Relaxed point defects in HgSe (P3221)

Each is one defect in a periodic cell, named by the atoms that it adds and removes. Nearby atoms may have rearranged, and its site needn't be the most stable one. Unless it was free, the lattice is the bulk crystal's, which may come from another functional.

Ge in place of one Se atom (GeHg27Se26, charge -2), relaxed in r2SCAN+rVV10:
54
Lattice="6.4478 -3.7226 -9.7935 0 7.4453 -9.7935 6.4478 3.7226 9.7935" pbc="T T T"
Hg 5.781 4.921 -16.345
Se 5.422 1.957 -14.711
Hg 5.953 0.04 -13.051
Hg 7.991 3.714 -13.134
Se 5.523 5.415 -11.494
Se 9.728 5.512 -11.454
Se 7.584 1.793 -11.432
Hg 3.731 6.317 -9.859
Hg 5.786 2.5 -9.765
Hg 7.907 6.215 -9.808
Hg 7.526 -1.879 -9.545
Se 6.28 0.115 -8.171
Se 4.193 3.711 -8.174
Se 8.515 3.743 -8.218
Ge 2.239 7.454 -8.213
Se 6.401 7.472 -8.184
Se 10.633 7.462 -8.184
Hg 1.231 5.537 -6.826
Hg 3.777 1.179 -6.669
Hg 3.735 8.611 -6.557
Hg 7.875 1.158 -6.484
Hg 5.707 4.89 -6.487
Hg 10.06 4.858 -6.517
Hg 7.943 8.625 -6.503
Se 7.572 -1.729 -4.927
Se 5.423 1.952 -4.854
Se 9.719 1.97 -4.902
Se 3.253 5.674 -4.889
Se 7.568 5.671 -4.908
Se 3.27 -1.756 -4.841
Se 1.127 1.96 -4.834
Hg 5.655 -0.034 -3.277
Hg 10.008 -0.014 -3.324
Hg 3.436 3.717 -3.308
Hg 7.825 3.723 -3.28
Hg 5.655 7.453 -3.268
Hg 1.428 0.025 -3.182
Hg 9.984 7.455 -3.235
Se 5.447 5.481 -1.66
Se 3.222 1.847 -1.625
Se 7.557 1.788 -1.632
Se 11.828 1.818 -1.627
Se 9.713 5.505 -1.62
Se 7.545 9.19 -1.613
Hg 5.603 2.465 -0.099
Hg 9.97 2.512 -0.023
Hg 7.833 6.222 -0.028
Hg 3.721 6.18 0.1
Hg 5.774 9.897 0.071
Se 8.485 3.733 1.643
Se 4.203 3.754 1.617
Se 6.28 7.342 1.648
Hg 5.807 4.917 3.261
Se 5.488 2.014 4.969

Ge in place of one Se atom (GeHg27Se26), relaxed in r2SCAN+rVV10:
54
Lattice="6.4478 -3.7226 -9.7935 0 7.4453 -9.7935 6.4478 3.7226 9.7935" pbc="T T T"
Hg 5.757 4.718 -16.349
Se 5.376 1.957 -14.704
Hg 3.64 3.683 -13.067
Hg 7.794 3.707 -13.097
Hg 5.903 0.067 -13.021
Se 7.627 1.723 -11.469
Se 9.648 5.496 -11.476
Se 5.481 5.299 -11.432
Hg 12.097 6.174 -9.888
Hg 5.774 2.379 -9.819
Hg 10.017 2.602 -9.82
Hg 7.822 6.216 -9.83
Hg 3.496 5.814 -9.599
Hg 6.948 -2.007 -9.532
Se 8.456 3.782 -8.202
Se 10.585 7.411 -8.233
Se 6.36 7.48 -8.17
Se 4.276 3.644 -8.127
Se 6.137 0.18 -8.037
Hg 3.797 1.004 -6.475
Hg 7.904 1.122 -6.518
Hg 1.621 4.755 -6.489
Hg 10.045 4.851 -6.524
Hg 5.774 5.02 -6.54
Hg 7.92 8.614 -6.488
Se 7.653 -1.933 -5.1
Se 3.31 5.768 -4.951
Se 3.283 -1.779 -4.863
Se 9.651 1.961 -4.892
Se 7.579 5.703 -4.845
Se 1.156 2.044 -4.725
Se 5.348 1.912 -4.649
Hg 9.864 -0.102 -3.414
Hg 5.73 7.527 -3.39
Hg 7.827 3.724 -3.259
Hg 4.01 3.832 -3.266
Hg 1.422 0.011 -3.198
Hg 5.286 0.06 -2.838
Se 11.611 1.829 -1.693
Se 5.409 5.638 -1.663
Se 7.512 9.163 -1.676
Se 7.54 1.82 -1.574
Se 9.73 5.474 -1.602
Se 3.414 1.682 -1.458
Hg 9.831 2.546 0.003
Hg 5.838 2.743 0.063
Hg 8.004 6.274 0.063
Ge 2.702 0.69 0.756
Se 4.295 4.048 1.59
Se 6.442 7.511 1.636
Se 8.463 3.788 1.746
Hg 3.693 1.408 2.985
Hg 5.835 5.031 3.378
Se 5.407 2.073 4.854

Ge in place of one Se atom (GeHg27Se26, charge +2), loosely relaxed in r2SCAN+rVV10:
54
Lattice="6.4478 -3.7226 -9.7935 0 7.4453 -9.7935 6.4478 3.7226 9.7935" pbc="T T T"
Hg 5.654 4.806 -16.248
Se 5.411 1.944 -14.656
Se 7.559 5.567 -14.719
Hg 7.851 3.555 -13.12
Hg 3.607 3.745 -12.972
Se 7.647 1.613 -11.459
Se 5.617 5.304 -11.462
Se 9.749 5.494 -11.495
Hg 9.929 2.51 -9.949
Hg 7.903 6.197 -9.858
Hg 11.949 6.222 -9.875
Hg 5.844 2.414 -9.848
Hg 4.064 5.928 -9.253
Hg 7.357 -1.694 -9.091
Se 8.546 3.735 -8.211
Se 6.415 7.427 -8.182
Se 4.395 3.617 -8.074
Se 10.538 7.456 -8.143
Se 6.144 0.213 -7.949
Hg 7.925 1.277 -6.497
Hg 1.429 4.785 -6.53
Hg 10.098 4.889 -6.535
Hg 7.968 8.654 -6.519
Hg 3.536 1.031 -6.387
Hg 6.006 4.726 -6.442
Se 3.228 5.84 -5.111
Se 1.04 2.083 -4.959
Se 9.748 1.985 -4.886
Se 3.299 -1.767 -4.808
Se 5.348 1.881 -4.785
Se 7.668 5.688 -4.815
Hg 4.024 3.861 -3.578
Hg 5.516 7.351 -3.366
Hg 9.959 0.127 -3.161
Hg 7.895 3.743 -3.191
Hg 12.11 3.719 -3.232
Hg 5.386 0.033 -2.935
Se 3.493 1.653 -1.721
Se 5.358 5.442 -1.692
Se 7.611 1.785 -1.615
Se 11.799 1.82 -1.565
Se 9.77 5.53 -1.542
Se 7.683 9.682 -1.443
Ge 2.416 0.245 -0.113
Hg 9.913 2.529 0.012
Hg 5.668 2.238 0.05
Hg 8.017 6.341 0.05
Se 6.33 7.518 1.495
Se 4.147 3.69 1.583
Se 8.415 3.739 1.678
Hg 5.716 5.023 3.147
Hg 3.344 2.092 3.565
Se 5.618 1.927 4.949
Hg 7.511 3.711 6.259

Ge in place of one Se atom (GeHg27Se26, charge -1, atomic moments summing to 0.7 μB), relaxed in r2SCAN+rVV10:
54
Lattice="6.4478 -3.7226 -9.7935 0 7.4453 -9.7935 6.4478 3.7226 9.7935" pbc="T T T"
Hg 5.764 4.883 -16.319
Se 5.429 1.946 -14.708
Hg 7.898 3.723 -13.094
Hg 5.885 0.027 -13.047
Se 9.718 5.507 -11.464
Se 7.585 1.761 -11.443
Se 5.483 5.419 -11.441
Hg 5.799 2.483 -9.778
Hg 3.669 6.2 -9.754
Hg 7.9 6.219 -9.824
Hg 12.196 6.24 -9.787
Hg 7.626 -1.748 -9.588
Se 6.31 0.087 -8.159
Se 8.532 3.747 -8.227
Ge 2.151 7.444 -8.201
Se 6.401 7.461 -8.186
Se 10.633 7.461 -8.186
Se 4.228 3.654 -8.146
Hg 1.353 5.323 -6.71
Hg 3.707 1.154 -6.559
Hg 7.942 1.117 -6.516
Hg 5.783 4.863 -6.526
Hg 10.076 4.855 -6.523
Hg 7.931 8.622 -6.506
Se 3.262 -1.762 -4.852
Se 7.53 -1.74 -4.895
Se 1.125 2.002 -4.857
Se 9.716 1.968 -4.896
Se 3.275 5.721 -4.903
Se 7.582 5.661 -4.903
Se 5.368 1.961 -4.784
Hg 10.002 -0.028 -3.337
Hg 3.484 3.721 -3.279
Hg 7.814 3.712 -3.279
Hg 5.635 7.472 -3.339
Hg 5.618 -0.029 -3.212
Hg 9.967 7.467 -3.232
Se 5.405 5.508 -1.723
Se 7.524 9.221 -1.65
Se 3.233 1.792 -1.58
Se 7.574 1.79 -1.618
Se 11.836 1.805 -1.619
Se 9.727 5.498 -1.637
Hg 5.674 2.498 -0.052
Hg 9.987 2.511 -0.005
Hg 3.682 6.225 0.016
Hg 7.918 6.264 -0.024
Se 8.494 3.742 1.65
Se 4.221 3.822 1.583
Se 6.344 7.416 1.59
Hg 3.699 1.209 3.169
Hg 5.812 4.945 3.253
Se 5.464 2.034 4.913
Hg 7.842 3.758 6.554

Ge in place of one Se atom (GeHg27Se26, charge +1, atomic moments summing to 0.7 μB), loosely relaxed in r2SCAN+rVV10:
54
Lattice="6.4478 -3.7226 -9.7935 0 7.4453 -9.7935 6.4478 3.7226 9.7935" pbc="T T T"
Hg 5.703 4.734 -16.302
Se 5.391 1.951 -14.713
Hg 3.64 3.669 -13.056
Hg 7.855 3.729 -13.101
Hg 5.882 0.052 -13.034
Se 7.632 1.729 -11.494
Se 5.524 5.331 -11.471
Se 9.661 5.5 -11.462
Hg 5.799 2.433 -9.853
Hg 12.141 6.235 -9.859
Hg 9.995 2.584 -9.837
Hg 7.818 6.209 -9.821
Hg 3.579 5.806 -9.597
Hg 6.996 -1.786 -9.414
Se 8.47 3.77 -8.204
Se 10.585 7.425 -8.238
Se 6.352 7.483 -8.152
Se 4.293 3.656 -8.14
Se 6.115 0.265 -7.998
Hg 7.927 1.157 -6.497
Hg 1.552 4.733 -6.502
Hg 10.059 4.847 -6.53
Hg 5.777 5.036 -6.535
Hg 7.937 8.603 -6.484
Hg 3.698 1.024 -6.449
Se 7.699 -1.938 -5.157
Se 3.274 5.815 -5.041
Se 3.313 -1.802 -4.865
Se 9.701 1.961 -4.887
Se 1.135 2.013 -4.778
Se 7.58 5.711 -4.836
Se 5.338 1.916 -4.695
Hg 9.904 -0.083 -3.381
Hg 4.074 3.888 -3.408
Hg 7.853 3.729 -3.266
Hg 5.749 7.52 -3.297
Hg 5.248 0.109 -2.826
Se 11.697 1.812 -1.673
Se 7.561 1.801 -1.613
Se 9.75 5.466 -1.596
Se 5.384 5.567 -1.649
Se 7.566 9.21 -1.619
Se 3.383 1.712 -1.505
Hg 9.864 2.522 -0.025
Hg 5.848 2.682 0.029
Hg 8.024 6.248 0.072
Ge 2.706 0.698 0.65
Se 4.255 3.897 1.592
Se 6.406 7.455 1.602
Se 8.461 3.748 1.712
Hg 3.638 1.406 3.047
Hg 5.798 4.975 3.342
Se 5.429 2.03 4.897
Hg 7.813 3.721 6.556
